Ag2HfBr2Cl4 (C2/m)

Ag2HfBr2Cl4 was derived from Ag2HfCl6 (P-31m; itself a constructed crystal) by replacing 33.3% of the Cl by Br in an ordered pattern.

We optimised the atoms and lattice with plane-wave HSE06+D3 in VASP, keeping the symmetry. For comparison we relaxed it with r2SCAN+D3(BJ) (our DFT code) and the machine-learned potential PET-OMAD-S+D3(BJ).

Computing times, on virtual CPUs of a shared AMD EPYC server
Method | k-points | One run
HSE06+D3 (VASP) | 2×2×2 | not given
r2SCAN+D3(BJ) (our DFT code) | 4×4×4 | 55 s on 1 CPU
r2SCAN+rVV10 (our DFT code) | 4×4×4 | 37 s on 1 CPU
HSE06+BSE (VASP) | 4×4×4 | not given
PET-OMAD-S+D3(BJ) | n/a | under 1 s on 1 CPU
One run is the wall time to compute the 9-atom cell from scratch, at fixed geometry with those k-points, plus any analysis of its bands, orbitals and charges, which differs between methods. Semilocal runs correct the energies, forces and stresses of HSE06+D3 (VASP) for a coarse k-mesh, and a single run's time leaves them out. The time of a method with +BSE in its name includes its semilocal bands and screening, but not the run whose gap it borrows.

The formation energy's elemental references include the Br2 molecule. HSE06+D3 (VASP): In tests on layered crystals, this functional mostly had a layer's own lattice within 1%, but put the layers 2 to 3% too far apart. The HSE06+D3 k-mesh is coarse, which can put its gap about 0.1 eV off.

The crystal is monoclinic (C2/m). Its primitive cell in fractional coordinates:
a, b, c = 6.996, 6.761, 6.156 Å; α, β, γ = 88.8°, 92.31°, 121.16°
Br 0.3112 0 0.2564
Br 0.6888 0 0.7436
Cl 0.0136 0.2977 0.2298
Cl 0.9864 0.7023 0.7702
Cl 0.716 0.7023 0.2298
Cl 0.284 0.2977 0.7702
Ag 0.3372 0.6745 0
Ag 0.6628 0.3255 0
Hf 0 0 0

Hf has 2 Br at 2.64 and 4 Cl at 2.44 Å; Ag has 2 Br at 2.82 and 4 Cl at 2.79 to 2.87 Å.

Property | Method and value
Band gap (eV) | HSE06+D3 gives 3.69, r2SCAN+D3(BJ) gives 2.67
Formation energy (eV/atom) | r2SCAN+D3(BJ) gives −1.408, PET-OMAD-S+D3(BJ) gives −1.208
Volume per atom (Å³) | HSE06+D3 gives 27.66, r2SCAN+D3(BJ) gives 26.62, PET-OMAD-S+D3(BJ) gives 23.90
Bulk modulus (GPa) | PET-OMAD-S+D3(BJ) gives 23

In HSE06+D3 the gap is indirect; the conduction edge is mainly Hf d and Ag s. Excitons were added by the Bethe-Salpeter equation (HSE06+BSE, in VASP), on r2SCAN bands moved rigidly to the gap of HSE06+D3. In tests, such excitons' binding energies lay 10 to 90% above those of published calculations. The ions are held still. In a polar crystal their screening weakens the real binding, at times severalfold if it is well under 1 eV. The equation's k-mesh and limited bands can put its refractive index 5% off, or 10% near the absorption edge. HSE06's gap is often 1 to 3 eV too narrow in a wide-gap crystal, and about 1 eV in a thin film, which puts the excitons too low by as much, and an index up to 15% too high. In HSE06+BSE, the lowest direct exciton's binding energy is 1.12 eV, the lowest bright exciton's energy is 2.72 eV and the mean refractive index at 589 nm is 2.11. The binding energy counts from the smallest direct gap, and that exciton is dark or weak.

At 0 K, HSE06+D3 finds a vibration that is very soft or unstable.